Relaxed surfaces of ScInCo2 (Fm-3m)

Miller indices refer to the conventional cell with roughly a = 6.1 Å. A slab's termination, or an adsorbate's site, needn't be the most stable one. Unless it was free, the lattice is the bulk crystal's, which may come from another functional.

A (210) slab (32 Co, 16 In and 16 Sc atoms, net moment 0.3 μB), relaxed in r2SCAN with the first 20 atoms held:
64
Lattice="7.6202 0 0 2.3782 11.5022 0 0 0 26.1513" pbc="T T F"
Sc 1.189 0.542 11.669
In 7.499 3.417 11.669
Sc 6.188 6.293 11.669
In 4.878 9.169 11.669
Co 6.249 1.111 12.372
Co 4.939 3.987 12.372
Co 3.628 6.863 12.372
Co 2.318 9.738 12.372
In 3.689 1.681 13.076
Sc 2.378 4.557 13.076
In 8.688 7.432 13.076
Sc 7.377 10.308 13.076
Co 1.128 2.251 13.779
Co 7.438 5.126 13.779
Co 6.128 8.002 13.779
Co 4.817 10.877 13.779
Sc 6.188 2.82 14.482
In 4.878 5.696 14.482
Sc 3.567 8.571 14.482
In 9.877 11.447 14.482
In 6.385 2.869 7.494
Sc 9.942 11.48 7.571
Co 3.485 8.674 7.939
Co 5.121 0.744 8.277
Co 3.973 3.311 8.346
Co 8.889 9.204 8.254
In 2.502 1.117 8.819
In 7.514 6.912 8.839
Sc 6.169 9.829 8.823
Sc 1.203 3.989 8.88
Co 6.231 4.682 9.443
Co 7.609 1.701 9.54
Co 5.001 7.41 9.523
Co 3.621 10.37 9.508
In 3.694 5.176 10.269
Sc 2.385 8.001 10.332
In 8.68 10.927 10.313
Sc 5.026 2.273 10.36
Co 2.43 2.872 10.91
Co 8.741 5.696 10.925
Co 7.422 8.623 10.927
Co 6.114 11.449 10.934
Co 4.976 0.509 15.214
Co 3.619 3.407 15.209
Co 2.332 6.261 15.219
Co 8.618 9.179 15.253
Sc 2.39 1.061 15.825
In 1.035 3.976 15.842
Sc 7.368 6.816 15.77
In 6.069 9.709 15.925
Co 6.088 4.502 16.606
Co 3.491 10.198 16.621
Co 7.369 1.683 16.65
Co 4.825 7.449 16.677
In 4.816 2.235 17.309
Sc 3.497 5.068 17.296
Sc 8.571 10.913 17.258
In 2.338 7.961 17.352
Co 2.156 2.654 17.88
Co 8.419 5.773 17.878
Co 7.376 8.207 17.892
Co 1.114 0.634 18.21
Sc 7.381 3.378 18.577
In 5.961 6.15 18.672

A (100) slab (16 Co, 8 In and 8 Sc atoms, net moment 3.6 μB), relaxed in r2SCAN with the first 16 atoms held:
32
Lattice="6.3202 0 0 0 6.3202 0 0 0 25.7012" pbc="T T F"
In 0 0 10.536
Sc 3.16 0 10.536
Sc 0 3.16 10.536
In 3.16 3.16 10.536
Co 1.58 1.58 12.079
Co 4.74 1.58 12.079
Co 1.58 4.74 12.079
Co 4.74 4.74 12.079
Sc 0 0 13.622
In 3.16 0 13.622
In 0 3.16 13.622
Sc 3.16 3.16 13.622
Co 1.58 1.58 15.165
Co 4.74 1.58 15.165
Co 1.58 4.74 15.165
Co 4.74 4.74 15.165
Sc 0 0 7.521
In 3.16 0 7.48
In 0 3.16 7.485
Sc 3.16 3.16 7.521
Co 1.581 1.58 8.951
Co 4.74 1.58 8.951
Co 1.581 4.741 8.951
Co 4.74 4.741 8.951
Sc 0 3.16 16.535
Sc 3.16 0 16.744
In 0 0 16.762
In 3.16 3.16 16.762
Co 1.333 1.827 18.333
Co 4.987 1.827 18.333
Co 1.333 4.493 18.333
Co 4.987 4.493 18.333

A (111) slab (48 Co, 24 In and 24 Sc atoms, net moment 0.4 μB), relaxed in r2SCAN with the first 32 atoms held:
96
Lattice="7.6202 0 0 0 17.8761 0 0 0 24.8544" pbc="T T F"
Sc 2.378 0 11.07
Sc 6.188 2.235 11.07
Sc 2.378 4.469 11.07
Sc 6.188 6.704 11.07
Sc 2.378 8.938 11.07
Sc 6.188 11.173 11.07
Sc 2.378 13.407 11.07
Sc 6.188 15.642 11.07
Co 7.438 0 11.975
Co 3.628 2.235 11.975
Co 7.438 4.469 11.975
Co 3.628 6.704 11.975
Co 7.438 8.938 11.975
Co 3.628 11.173 11.975
Co 7.438 13.407 11.975
Co 3.628 15.642 11.975
In 4.878 0 12.88
In 1.068 2.235 12.88
In 4.878 4.469 12.88
In 1.068 6.704 12.88
In 4.878 8.938 12.88
In 1.068 11.173 12.88
In 4.878 13.407 12.88
In 1.068 15.642 12.88
Co 2.318 0 13.785
Co 6.128 2.235 13.785
Co 2.318 4.469 13.785
Co 6.128 6.704 13.785
Co 2.318 8.938 13.785
Co 6.128 11.173 13.785
Co 2.318 13.407 13.785
Co 6.128 15.642 13.785
Sc 5.012 0 7.562
Sc 1.223 2.231 7.565
Sc 5.012 4.472 7.563
Sc 1.221 6.7 7.565
Sc 5.016 8.938 7.564
Sc 1.221 11.176 7.565
Sc 5.012 13.404 7.563
Sc 1.223 15.646 7.565
Co 2.46 0 8.475
Co 6.271 2.234 8.468
Co 2.461 4.468 8.479
Co 6.273 6.704 8.47
Co 2.462 8.938 8.476
Co 6.273 11.172 8.47
Co 2.461 13.408 8.479
Co 6.271 15.642 8.468
In 7.52 0 9.241
In 3.713 2.233 9.245
In 7.522 4.468 9.241
In 3.714 6.704 9.242
In 7.522 8.938 9.239
In 3.714 11.172 9.242
In 7.522 13.408 9.241
In 3.713 15.643 9.245
Co 4.959 0 10.124
Co 1.151 2.235 10.117
Co 4.961 4.47 10.114
Co 1.152 6.704 10.114
Co 4.962 8.938 10.117
Co 1.152 11.172 10.114
Co 4.961 13.406 10.114
Co 1.151 15.641 10.117
Sc 7.393 0 14.647
Sc 7.348 4.535 14.645
Sc 3.574 6.763 14.584
Sc 7.413 8.938 14.607
Sc 3.574 11.114 14.584
Sc 7.348 13.341 14.645
Sc 3.589 2.236 14.726
Sc 3.589 15.64 14.726
Co 4.855 0 15.576
Co 1.052 2.388 15.643
Co 1.052 15.488 15.643
Co 4.617 4.617 15.728
Co 1.067 6.72 15.728
Co 4.88 8.938 15.689
Co 1.067 11.156 15.728
Co 4.617 13.259 15.728
Co 2.01 4.55 16.029
Co 2.01 13.326 16.029
In 6.188 2.51 16.475
In 6.112 6.686 16.507
In 6.112 11.19 16.507
In 6.188 15.366 16.475
In 2.111 0 16.56
In 2.423 8.938 16.557
Co 3.409 6.255 17.07
Co 7.438 8.938 17.126
Co 3.409 11.621 17.07
Co 6.817 0 17.223
Co 4.361 1.082 17.634
Co 4.361 16.794 17.634
In 3.338 3.415 17.867
In 3.338 14.461 17.867
